Relaxed surfaces of Pb2Ni3O9 (I23)

Miller indices refer to the conventional cell with roughly a = 8.6 Å. A slab's termination, or an adsorbate's site, needn't be the most stable one. Unless it was free, the lattice is the bulk crystal's, which may come from another functional.

A (211) slab (18 Ni, 54 O and 12 Pb atoms, net moment 5 μB), relaxed in r2SCAN with the first 34 atoms held:
84
Lattice="7.501 0 0 0 12.2491 0 0 0 25.0281" pbc="T T F"
O 3.228 0 10.522
O 0.482 0.277 10.659
Ni 0.78 2.107 10.709
O 0.728 3.954 10.746
O 0.728 8.296 10.746
O 5.483 8.038 10.918
O 6.773 5.847 11.514
Pb 4.045 2.342 11.676
Pb 4.045 9.907 11.676
O 6.773 2.171 11.775
Ni 6.721 4.017 11.812
O 6.773 10.078 11.775
O 1.772 10.637 11.778
O 4.273 6.125 11.999
Pb 1.544 6.125 12.197
O 1.772 1.889 12.258
Ni 0.78 9.187 12.363
Ni 5.78 7.08 12.477
O 2.397 8.316 12.619
O 2.85 4.211 12.779
Pb 0.368 0 13.029
O 5.35 3.803 13.043
O 7.398 7.737 13.104
O 0.35 4.235 13.264
O 4.898 8.446 13.363
Ni 4.221 5.17 13.58
Ni 1.721 3.062 13.694
O 0.482 10.058 13.974
O 5.728 6.125 14.058
O 2.982 6.402 14.195
Ni 3.28 8.232 14.245
O 3.228 2.171 14.282
O 3.228 10.078 14.282
O 0.482 1.914 14.454
O 4.19 2.07 6.524
O 3.134 1.821 7.14
O 4.239 11.734 7.969
O 4.062 8.208 8.216
Ni 4.226 10.009 8.43
Pb 1.42 4.069 8.521
O 6.67 4.897 8.477
Pb 1.527 8.348 8.49
O 1.79 12.16 8.459
Pb 6.599 0.181 8.638
O 4.207 4.635 8.631
O 6.731 8.079 8.671
Ni 3.286 0.875 8.848
O 7.264 2.435 9.027
Ni 5.655 3.499 8.959
Pb 5.294 6.52 9.15
O 0.359 10.307 9.236
O 4.855 1.784 9.302
O 2.807 9.905 9.584
O 2.347 2.288 9.696
O 5.416 10.339 9.731
Ni 1.714 11.303 10.059
Ni 6.733 9.183 10.16
O 5.374 4.005 10.617
Pb 6.557 3.833 15.145
O 1.58 12.079 15.086
Pb 6.589 8.413 15.214
O 1.758 4.026 15.322
O 4.259 4.545 15.401
Ni 1.62 10.313 15.389
O 6.509 0.399 15.665
O 2.039 8.485 15.682
O 4.357 7.795 15.827
Ni 3.236 3.109 15.934
Pb 3.75 0.264 15.966
Ni 0.682 1.146 16.093
O 5.284 10.19 16.11
O 4.815 2.25 16.357
Pb 2.739 6.03 16.375
Ni 3.701 9.352 16.35
O 0.266 10.078 16.581
O 2.301 1.768 16.743
O 2.726 10.731 16.83
O 7.373 2.58 16.919
Ni 6.486 11.212 17.011
Ni 6.113 1.409 17.4
O 0.101 0.299 17.749
O 5.102 12.196 17.762
O 5.803 2.212 19.156
O 5.645 3.432 19.174

A (211) slab (18 Ni, 54 O and 12 Pb atoms, net moment 6.6 μB), relaxed in r2SCAN with the first 33 atoms held:
84
Lattice="7.501 0 0 0 12.2491 0 0 0 24.8564" pbc="T T F"
O 2.982 6.402 10.487
Ni 3.28 8.232 10.538
O 3.228 2.171 10.574
O 3.228 10.078 10.574
O 0.482 1.914 10.746
O 1.772 11.972 11.343
Pb 6.545 3.783 11.505
Pb 6.545 8.467 11.505
O 1.773 3.954 11.604
O 4.273 4.512 11.606
O 1.773 8.296 11.604
Ni 1.721 10.142 11.64
O 6.773 0 11.828
Pb 4.045 0 12.025
O 4.273 8.014 12.086
Ni 3.28 3.062 12.192
Ni 0.78 0.955 12.306
O 4.898 2.191 12.448
O 5.35 10.335 12.608
O 2.397 1.612 12.932
Pb 2.868 6.125 12.857
O 0.35 9.928 12.871
O 2.85 10.36 13.092
O 7.398 2.321 13.191
Ni 6.721 11.294 13.408
Ni 4.221 9.187 13.522
O 2.982 3.933 13.802
O 0.728 0 13.886
O 5.483 0.277 14.023
Ni 5.78 2.107 14.074
O 5.728 3.954 14.11
O 5.728 8.296 14.11
O 2.982 8.038 14.282
O 5.66 7.996 7.171
O 6.751 5.596 7.795
O 6.57 2.054 8.074
Pb 4.45 9.945 8.074
Pb 4.03 2.192 8.329
Ni 6.736 3.873 8.269
O 4.291 6.04 8.291
O 1.662 11.026 8.339
O 6.696 10.625 8.393
O 1.74 1.993 8.481
Pb 1.612 6.311 8.496
Ni 5.795 7.004 8.669
Ni 0.709 9.592 8.785
O 2.302 8.533 8.868
Pb 0.342 0.383 8.972
O 2.867 4.189 9.074
O 7.396 7.888 9.133
O 5.305 3.776 9.406
O 0.419 4.219 9.569
O 4.897 8.393 9.607
Ni 4.222 5.178 9.887
Ni 1.736 3.065 9.99
O 5.771 6.12 10.311
O 0.381 10.121 10.431
Pb 1.484 9.783 14.89
Pb 1.638 2.372 15.019
O 4.203 5.862 15.048
O 4.234 2.145 15.138
Ni 4.225 4.008 15.205
O 4.304 10.122 15.159
O 6.807 10.635 15.218
O 1.621 6.543 15.49
O 6.655 1.742 15.615
O 0.393 4.282 15.708
Ni 5.797 9.182 15.744
Pb 6.227 6.16 15.939
Ni 3.259 7.26 15.934
O 7.359 8.258 16.082
Pb 5.167 0.006 16.207
O 2.844 3.853 16.357
O 4.879 7.863 16.589
Ni 6.916 3.133 16.734
O 5.431 4.152 16.656
O 2.392 8.713 16.709
Ni 1.615 5.085 16.766
O 0.862 2.235 17.15
Ni 1.16 7.507 17.198
O 0.187 6.016 17.598
O 2.691 6.421 17.582
O 0.79 8.35 18.927
O 0.573 9.56 18.897

A (111) slab (30 Ni, 90 O and 20 Pb atoms, net moment 12.6 μB), relaxed in r2SCAN with the first 53 atoms held:
140
Lattice="12.2491 0 0 6.1246 10.6081 0 0 0 26.4691" pbc="T T F"
O 12.249 2.507 11.133
Ni 11.294 4.087 11.081
O 10.637 5.821 11.133
O 14.138 6.301 11.133
Ni 15.311 7.737 11.081
O 11.972 9.094 11.133
O 8.296 9.355 11.133
Ni 10.142 9.391 11.081
O 16.203 9.355 11.133
O 7.737 0.075 11.758
O 2.321 3.87 11.758
O 8.316 6.663 11.758
Pb 0 0 12.229
O 4.235 0.235 12.211
O 9.928 3.55 12.211
O 4.211 6.823 12.211
O 10.058 0.945 12.343
O 1.914 1.425 12.343
O 6.402 8.238 12.343
Ni 13.204 2.985 12.641
O 12.249 4.565 12.589
Ni 8.232 8.289 12.641
O 10.078 8.325 12.589
O 14.42 8.325 12.589
Ni 15.311 9.943 12.641
Pb 9.907 5.72 13.405
Pb 14.591 5.72 13.405
Pb 12.249 9.776 13.405
Ni 3.062 0.665 13.582
O 11.972 2.022 13.633
O 3.954 2.283 13.634
O 8.296 2.283 13.634
Ni 10.142 2.319 13.582
O 6.125 6.043 13.634
Ni 5.17 7.623 13.582
O 16.762 9.357 13.633
O 8.014 9.837 13.633
O 13.861 3.611 14.258
O 8.446 7.406 14.258
O 14.44 10.199 14.258
Pb 6.125 3.536 14.73
O 10.36 3.771 14.711
O 16.052 7.086 14.711
O 10.335 10.359 14.711
O 6.402 1.166 14.843
O 3.933 4.481 14.843
O 8.038 4.961 14.843
Ni 8.232 1.217 15.141
O 2.171 1.253 15.089
O 10.078 1.253 15.089
Ni 3.062 2.871 15.141
Ni 7.08 6.521 15.141
O 6.125 8.101 15.089
O 10.218 3.802 7.086
O 16.096 6.948 7.086
O 10.433 10.466 7.086
O 10.085 0.822 7.44
O 6.619 1.17 7.371
O 1.794 1.463 7.44
O 3.829 4.291 7.371
O 7.926 5.147 7.371
O 6.494 8.323 7.44
Pb 6.125 3.536 7.733
Ni 8.365 1.133 7.788
Ni 2.923 2.797 7.788
Ni 7.085 6.678 7.788
Pb 11.701 2.48 7.98
Pb 16.5 8.893 7.98
Pb 8.546 9.843 7.98
Ni 5.256 0.475 8.493
O 4.493 2.156 8.503
O 8.136 2.813 8.503
Ni 9.21 4.315 8.493
O 5.746 5.639 8.503
Ni 3.908 5.818 8.493
O 14.341 5.737 8.633
O 10.047 5.928 8.633
O 12.359 9.551 8.633
O 8.522 0.257 9.334
O 2.086 3.099 9.334
O 7.766 7.252 9.334
O 10.336 3.327 9.652
O 16.449 7.287 9.652
O 9.963 10.601 9.652
Pb 12.249 7.072 9.812
O 12.513 4.773 9.875
O 10.126 7.993 9.875
O 14.109 8.45 9.875
O 6.172 1.041 10.039
O 3.94 4.742 10.039
O 8.261 4.824 10.039
Ni 14.34 4.742 10.149
Ni 9.186 6.426 10.149
Ni 13.221 10.048 10.149
Pb 3.719 2.137 10.878
Pb 8.539 2.152 10.878
Pb 6.116 6.319 10.878
Pb 12.186 2.505 15.925
Pb 16.236 9.301 15.925
Pb 8.325 9.41 15.925
Ni 5.127 0.619 16.072
Ni 9.15 4.131 16.072
Ni 4.097 5.858 16.072
O 4.604 2.443 16.177
O 7.831 2.766 16.177
O 5.938 5.399 16.177
O 10.582 5.817 16.394
O 14.169 6.256 16.394
O 11.996 9.143 16.394
O 8.424 0.331 16.812
O 2.199 3.147 16.812
O 7.751 7.13 16.812
O 3.712 0.285 17.238
O 10.146 3.072 17.238
O 4.516 7.251 17.238
Pb 12.249 7.072 17.357
Ni 14.009 4.706 17.698
Ni 9.32 6.73 17.698
Ni 13.418 9.779 17.698
O 12.351 4.077 17.83
O 9.605 8.481 17.83
O 14.791 8.658 17.83
O 6.043 0.582 17.904
O 8.724 4.942 17.904
O 3.607 5.084 17.904
Ni 10.612 4.616 18.084
Ni 15.195 6.882 18.084
Ni 10.941 9.718 18.084
Pb 8.254 2.09 18.257
Pb 3.808 2.415 18.257
Pb 6.312 6.103 18.257
O 13.686 6.143 18.81
O 10.727 6.292 18.81
O 12.335 8.781 18.81
O 10.483 3.746 19.87
O 16.013 7.205 19.87
O 10.252 10.265 19.87
O 11.496 3.71 20.566
O 15.537 8.101 20.566
O 9.714 9.405 20.566

A (310) slab (24 Ni, 72 O and 16 Pb atoms, net moment 11.5 μB), relaxed in r2SCAN with the first 45 atoms held:
112
Lattice="8.6614 0 0 -4.3307 13.6949 0 0 0 25.0493" pbc="T T F"
O 6.168 7.102 10.524
O -1.837 11.666 10.528
Ni 0 11.898 10.505
O 1.261 2.739 10.593
O 7.401 2.739 10.593
Ni 4.331 7.275 10.681
O 2.493 7.507 10.659
O 1.837 12.071 10.662
O 0 7.246 10.767
Ni 0 4.02 11.02
O 0.213 10.166 11.132
O 1.445 5.172 11.179
Pb 2.675 9.909 11.237
Pb 5.987 0.644 11.641
O -1.445 5.037 11.584
O 4.331 5.652 11.564
O -0.213 0.787 11.879
Ni -1.351 6.847 11.963
Ni 1.351 6.847 11.963
O -0.213 12.908 12.046
O -1.445 8.658 12.341
Pb -2.675 13.051 12.285
O 4.331 8.043 12.361
Pb 2.675 3.786 12.688
O 1.445 8.523 12.746
O 0.213 3.529 12.793
Ni 0 9.675 12.905
O 0 6.449 13.159
Ni 4.331 6.42 13.244
O 1.837 1.624 13.263
O 2.493 6.188 13.266
O -1.261 10.956 13.332
O 1.261 10.956 13.332
Ni 0 1.797 13.42
O 6.824 2.029 13.398
O 6.168 6.593 13.401
O 4.331 1.768 13.506
Ni 0 12.237 13.759
O 4.544 4.688 13.871
O 1.445 13.389 13.918
Pb 7.005 4.431 13.976
O 0 0.174 14.303
O -1.445 13.254 14.323
Pb -2.675 8.861 14.38
O -0.213 9.004 14.618
O 4.24 0.933 7.284
O 5.614 8.588 7.544
O 7.021 3.316 7.581
O 6.184 6.061 7.739
Ni 4.797 7.071 7.841
O 3.316 8.083 7.826
O 1.763 12.945 7.837
O 1.861 3.754 7.92
Ni 0.113 3.471 7.998
O -1.833 13.051 7.956
Pb 6.152 1.494 8.105
O 4.313 12.675 8.057
Ni -0.071 12.908 8.052
Ni 4.264 9.608 8.289
O -3.128 10.858 8.282
O 0.332 1.764 8.37
Pb 2.71 1.844 8.665
O 2.817 10.543 8.813
O 0.015 11.27 8.787
Pb 1.677 6.271 8.857
O 4.117 6.078 9.177
Ni 2.96 12.335 9.202
Ni -2.974 12.389 9.226
O -0.291 4.69 9.288
O 4.791 2.765 9.364
Pb 6.038 4.729 9.489
O 7.283 0.435 9.681
Pb -1.547 9.241 9.746
O -0.019 13.594 9.696
O 4.538 9.011 10.047
O 1.534 0.35 10.081
Ni 0.056 1.448 10.202
O 4.312 11.94 10.403
Ni 2.964 1.38 14.698
Ni 5.651 1.365 14.699
O 4.148 7.403 14.824
Pb 2.008 7.962 14.775
O 2.846 3.213 15.047
O -0.031 2.608 15.096
O 3.136 10.056 15.409
Pb 2.635 12.158 15.361
O 5.742 2.987 15.486
O 0.349 11.677 15.56
Ni 4.334 4.164 15.66
O 4.303 0.987 15.887
O 6.77 0.702 16.014
Ni -0.062 0.944 15.98
O 1.77 1.153 16.142
O 5.735 5.246 16.144
Ni -0.029 9.857 16.244
O 3.303 5.534 16.369
Ni 4.749 6.681 16.498
O -2.417 7.761 16.54
O -1.887 10.283 16.467
O 4.363 12.879 16.551
O 1.363 8.648 16.703
Pb -1.839 12.631 16.689
Pb 1.497 3.398 16.935
Ni 5.477 9.196 17.247
Ni 2.897 9.55 17.288
O 4.015 3.63 17.367
O 4.026 8.097 17.526
O -0.274 1.885 17.558
Pb 6.121 2.164 17.68
O 4.395 10.435 17.821
O 0.407 10.626 17.902
O 1.696 10.851 17.996

A (411) slab (30 Ni, 90 O and 20 Pb atoms, net moment 21.9 μB), relaxed in r2SCAN with the first 52 atoms held:
140
Lattice="12.2491 0 0 -6.1246 12.9922 0 0 0 24.2458" pbc="T T F"
O 7.737 2.044 10.297
Ni 8.232 6.317 10.275
O -2.171 6.378 10.296
O 2.171 6.378 10.296
Pb 0 1.571 10.353
O 0 10.525 10.425
O 2.191 12.499 10.511
O 4.235 1.652 10.574
O -0.277 7.988 10.639
O 6.125 3.911 10.761
O -1.914 12.107 10.788
Ni -2.107 8.118 10.911
O 3.954 8.058 10.89
O 8.296 8.058 10.89
O 10.058 1.718 11.293
Ni 0.955 9.205 11.295
Ni 3.062 0.45 11.361
O 4.512 5.653 11.573
O -2.321 9.773 11.722
O 1.914 1.849 11.755
Pb 0 5.987 11.914
Ni 3.062 6.768 11.866
O 2.321 10.295 11.907
Ni -0.955 11.005 11.932
O 8.014 5.784 12.035
Pb 3.783 3.439 12.094
Pb 8.467 3.439 12.094
O 0.277 12.365 12.186
O 1.612 7.819 12.338
Ni 2.107 12.092 12.316
O -3.954 12.152 12.337
O 3.954 12.152 12.337
Pb 6.125 7.345 12.394
O 0 3.307 12.467
O 2.191 5.281 12.553
O -1.889 7.427 12.616
O -0.277 0.77 12.68
O -1.914 4.889 12.83
O 0 9.685 12.802
O 3.954 0.84 12.932
O 8.296 0.84 12.932
Ni 10.142 0.9 12.953
Ni 0.955 1.987 13.337
O 3.933 7.493 13.335
Ni 9.187 6.225 13.403
O -1.612 11.428 13.614
O 9.928 2.555 13.764
O 8.038 7.623 13.797
O 2.321 3.077 13.949
Ni -3.062 12.542 13.908
Ni -0.955 3.788 13.974
Pb 6.125 11.761 13.956
O -1.465 7.801 7.071
O 7.475 9.041 7.201
O 3.855 3.146 7.261
Ni 8.039 1.396 7.497
O 7.894 3.162 7.611
O -5.571 12.756 7.635
Ni -3.091 8.301 7.714
Ni 6.992 10.839 7.682
O 4.074 11.378 7.666
Pb 9.456 4.897 7.847
O 1.854 7.27 7.9
Ni 4.861 12.897 7.874
O 9.837 1.402 8.041
O 1.126 12.961 8.02
O -3.495 11.411 8.119
O 4.005 0.596 8.243
Pb 2.352 4.871 8.151
Ni 2.286 0.218 8.333
O 6.017 4.696 8.411
O 8.241 6.79 8.411
Pb 0.049 8.366 8.433
Pb 6.092 7.995 8.52
O 4.106 8.877 8.461
O 2.136 2.047 8.581
O 5.791 2.18 8.693
O 4.223 6.369 8.727
Ni 3.982 2.314 8.853
Ni 6.977 3.415 9.233
Ni 3.028 7.662 9.306
O -2.269 9.005 9.253
O 6.542 10.127 9.455
O 3.754 3.982 9.719
O 1.872 9.066 9.679
O 8.428 4.521 9.778
O 4.62 12.835 9.751
Pb 6.101 0.257 9.943
Ni 9.246 0.937 9.891
Ni 5.14 5.216 9.891
Pb 3.697 10.664 9.856
O -4.273 12.902 10.036
O 6.397 6.551 10.184
Pb -3.649 10.616 10.182
O 1.826 11.63 14.075
O 0.261 5.153 14.228
Pb 2.291 9.165 14.212
O 8.24 4.828 14.277
O 6.145 9.028 14.303
O 1.594 0.587 14.384
Ni 2.086 4.843 14.376
O 3.94 4.838 14.401
Pb -2.262 9.137 14.411
Pb 6.219 0.099 14.568
O 5.868 6.477 14.563
O -3.946 11.068 14.569
O 10.38 0.217 14.691
O 4.18 10.602 14.74
O -0.006 2.439 14.813
O 6.745 2.524 14.886
O -2.153 6.564 14.999
O 2.189 6.576 15.022
Ni 4.071 6.594 14.953
O 3.973 0.383 15.345
Ni 7.049 7.726 15.327
Ni 3.137 12.005 15.423
Pb 8.878 2.284 15.646
O -1.716 4.1 15.701
Pb 6.359 4.577 15.659
O 3.878 8.218 15.793
Ni 5.156 9.499 15.826
Ni 9.152 5.303 15.913
O 1.819 4.342 16.131
O -4.029 8.856 16.084
O 8.246 0.365 16.155
Pb 1.894 2.053 16.203
O 6.262 10.901 16.217
O 4.46 5.474 16.424
Pb 0.23 5.873 16.376
O 7.713 6.334 16.362
Ni -4.178 10.614 16.4
O -0.326 11.979 16.39
O 2.471 10.782 16.467
Ni -2.027 12.124 16.613
O 6.034 8.256 16.747
O -2.374 10.404 16.729
O 8.214 3.956 16.823
O -3.782 12.262 17.036
O 5.106 2.707 17.798
O 5.725 1.715 18.1
